Relaxed surfaces of TmV17B36 (Pmmm)

Miller indices refer to the conventional cell with roughly a = 3.0 Å, b = 5.2 Å, c = 27.6 Å. A slab's termination, or an adsorbate's site, needn't be the most stable one. Unless it was free, the lattice is the bulk crystal's, which may come from another functional.

A (001) slab (36 B, 1 Tm and 17 V atoms, net moment 1.4 μB), relaxed in r2SCAN with the first 36 atoms held:
54
Lattice="2.9954 0 0 0 5.1864 0 0 0 41.1941" pbc="T T F"
B 1.498 0.863 12.461
B 0 1.728 12.456
B 0 3.459 12.456
B 1.498 4.323 12.461
V 0 0 13.966
V 1.498 2.593 13.967
B 1.498 0.864 15.465
B 0 1.729 15.465
B 0 3.458 15.465
B 1.498 4.322 15.465
V 0 0 16.974
V 1.498 2.593 16.972
B 1.498 0.864 18.475
B 0 1.729 18.475
B 0 3.457 18.475
B 1.498 4.322 18.475
V 0 0 19.98
V 1.498 2.593 19.981
B 1.498 0.864 21.483
B 0 1.729 21.483
B 0 3.457 21.483
B 1.498 4.322 21.483
V 0 0 22.986
V 1.498 2.593 22.986
B 1.498 0.864 24.491
B 0 1.729 24.491
B 0 3.457 24.491
B 1.498 4.322 24.491
V 0 0 25.992
V 1.498 2.593 25.994
B 1.498 0.864 27.501
B 0 1.729 27.502
B 0 3.458 27.502
B 1.498 4.322 27.501
V 0 0 29
V 1.498 2.593 29
Tm 0 0 7.503
V 1.498 2.593 8.111
B 1.498 0.856 9.419
B 0 1.725 9.442
B 0 3.462 9.442
B 1.498 4.33 9.419
V 0 0 10.973
V 1.498 2.593 10.993
B 1.498 0.864 30.52
B 0 1.729 30.52
B 0 3.458 30.52
B 1.498 4.322 30.52
V 0 0 31.982
V 1.498 2.593 31.982
B 1.498 0.865 33.519
B 0 1.729 33.519
B 0 3.458 33.519
B 1.498 4.322 33.519
